Relaxed surfaces of HfZrNiP (P21/m)

Miller indices refer to the conventional cell with roughly a = 5.2 Å, b = 3.6 Å, c = 7.4 Å, beta = 110.1°. A slab's termination, or an adsorbate's site, needn't be the most stable one. Unless it was free, the lattice is the bulk crystal's, which may come from another functional.

A (001) slab (4 Hf, 4 Ni, 4 P and 4 Zr atoms), relaxed in r2SCAN:
16
Lattice="3.6059 0 0 0 5.1893 0 0 0 27.9823" pbc="T T F"
Zr 2.704 3.915 7.863
P 2.704 1.395 8.454
Ni 0.901 0.107 8.915
Hf 0.901 2.648 10.086
Hf 2.704 5.157 10.907
Ni 2.704 2.566 12.012
P 0.901 1.263 12.482
Zr 0.901 3.918 13.444
Zr 2.704 1.272 14.538
P 2.704 3.926 15.5
Ni 0.901 2.623 15.97
Hf 0.901 0.032 17.076
Hf 2.704 2.541 17.897
Ni 2.704 5.083 19.067
P 0.901 3.794 19.529
Zr 0.901 1.275 20.119

A (001) slab with F added as an adsorbate (1 F, 8 Hf, 8 Ni, 8 P and 8 Zr atoms), relaxed in r2SCAN with the first 16 atoms held:
33
Lattice="3.6059 5.1893 0 -3.6059 5.1893 0 0 0 27.9823" pbc="T T F"
Zr -0.901 3.915 6.613
Zr 2.704 3.915 6.613
P -0.901 1.395 7.204
P -0.901 6.584 7.204
Ni -2.704 5.296 7.665
Ni 0.901 5.296 7.665
Hf 0.901 2.648 8.836
Hf 0.901 7.838 8.836
Hf -0.901 5.157 9.657
Hf 2.704 5.157 9.657
Ni -0.901 2.566 10.762
Ni -0.901 7.756 10.762
P -2.704 6.453 11.232
P 0.901 6.453 11.232
Zr -2.704 3.918 12.194
Zr 0.901 3.918 12.194
Zr -0.901 6.457 13.284
Zr 2.704 6.462 13.294
P 2.704 3.911 14.236
P -0.901 3.93 14.258
Ni 0.892 2.613 14.738
Ni 0.911 7.802 14.738
Hf -2.736 5.214 15.814
Hf 0.933 5.214 15.814
Hf -0.901 7.75 16.639
Hf -0.901 2.535 16.679
Ni -0.901 5.064 17.69
Ni 2.704 5.235 17.917
P 0.926 3.841 18.222
P 0.877 9.031 18.222
Zr -2.501 6.526 19.018
Zr 0.698 6.526 19.018
F -0.901 6.59 20.482

A (001) slab with F added as an adsorbate (1 F, 8 Hf, 8 Ni, 8 P and 8 Zr atoms), relaxed in r2SCAN with the first 16 atoms held:
33
Lattice="3.6059 5.1893 0 -3.6059 5.1893 0 0 0 27.9823" pbc="T T F"
Zr -0.901 3.915 6.613
Zr 2.704 3.915 6.613
P -0.901 1.395 7.204
P -0.901 6.584 7.204
Ni -2.704 5.296 7.665
Ni 0.901 5.296 7.665
Hf 0.901 2.648 8.836
Hf 0.901 7.838 8.836
Hf -0.901 5.157 9.657
Hf 2.704 5.157 9.657
Ni -0.901 2.566 10.762
Ni -0.901 7.756 10.762
P -2.704 6.453 11.232
P 0.901 6.453 11.232
Zr -2.704 3.918 12.194
Zr 0.901 3.918 12.194
Zr -0.896 6.457 13.287
Zr 2.699 6.457 13.287
P -0.891 3.918 14.243
P 2.694 3.918 14.243
Ni 0.901 7.818 14.722
Ni 0.901 2.594 14.782
Hf -2.704 5.21 15.798
Hf 0.901 5.22 15.814
Hf -0.963 2.572 16.655
Hf -0.84 7.762 16.655
Ni -0.919 5.174 17.813
Ni 2.722 5.174 17.813
P 0.901 3.801 18.182
P 0.901 9.061 18.276
Zr 0.901 6.475 18.917
Zr 0.901 1.329 19.157
F 0.901 1.369 21.086
